Relaxed crystal structures

Na5BrCl4 (R-3m), relaxed in r2SCAN:
{"group": "R-3m", "cell": {"a": 4.015, "c": 49.162}, "sites": [["Na", "3a", 0, 0, 0], ["Na", "6c", 0, 0, 0.2029], ["Na", "6c", 0, 0, 0.3985], ["Br", "3b", 0, 0, 0.5], ["Cl", "6c", 0, 0, 0.0978], ["Cl", "6c", 0, 0, 0.3007]]}

Li5BrCl4 (R-3m), relaxed in r2SCAN:
{"group": "R-3m", "cell": {"a": 3.672, "c": 44.909}, "sites": [["Li", "3a", 0, 0, 0], ["Li", "6c", 0, 0, 0.2029], ["Li", "6c", 0, 0, 0.3986], ["Br", "3b", 0, 0, 0.5], ["Cl", "6c", 0, 0, 0.0979], ["Cl", "6c", 0, 0, 0.3007]]}

Li5ICl4 (R-3m), relaxed in r2SCAN:
{"group": "R-3m", "cell": {"a": 3.78, "c": 45.742}, "sites": [["Li", "3a", 0, 0, 0], ["Li", "6c", 0, 0, 0.2072], ["Li", "6c", 0, 0, 0.3965], ["I", "3b", 0, 0, 0.5], ["Cl", "6c", 0, 0, 0.0948], ["Cl", "6c", 0, 0, 0.3018]]}

K5BrCl4 (R-3m), relaxed in r2SCAN:
{"group": "R-3m", "cell": {"a": 4.493, "c": 55.046}, "sites": [["K", "3a", 0, 0, 0], ["K", "6c", 0, 0, 0.2027], ["K", "6c", 0, 0, 0.3986], ["Br", "3b", 0, 0, 0.5], ["Cl", "6c", 0, 0, 0.098], ["Cl", "6c", 0, 0, 0.3007]]}

Na5ICl4 (R-3m), relaxed in r2SCAN:
{"group": "R-3m", "cell": {"a": 4.103, "c": 49.947}, "sites": [["Na", "3a", 0, 0, 0], ["Na", "6c", 0, 0, 0.2073], ["Na", "6c", 0, 0, 0.3963], ["I", "3b", 0, 0, 0.5], ["Cl", "6c", 0, 0, 0.0945], ["Cl", "6c", 0, 0, 0.3018]]}

Li2BrCl (P4/mmm), relaxed in r2SCAN:
{"group": "P4/mmm", "cell": {"a": 3.758, "c": 5.298}, "sites": [["Br", "1a", 0, 0, 0], ["Li", "1c", 0.5, 0.5, 0], ["Li", "1b", 0, 0, 0.5], ["Cl", "1d", 0.5, 0.5, 0.5]]}
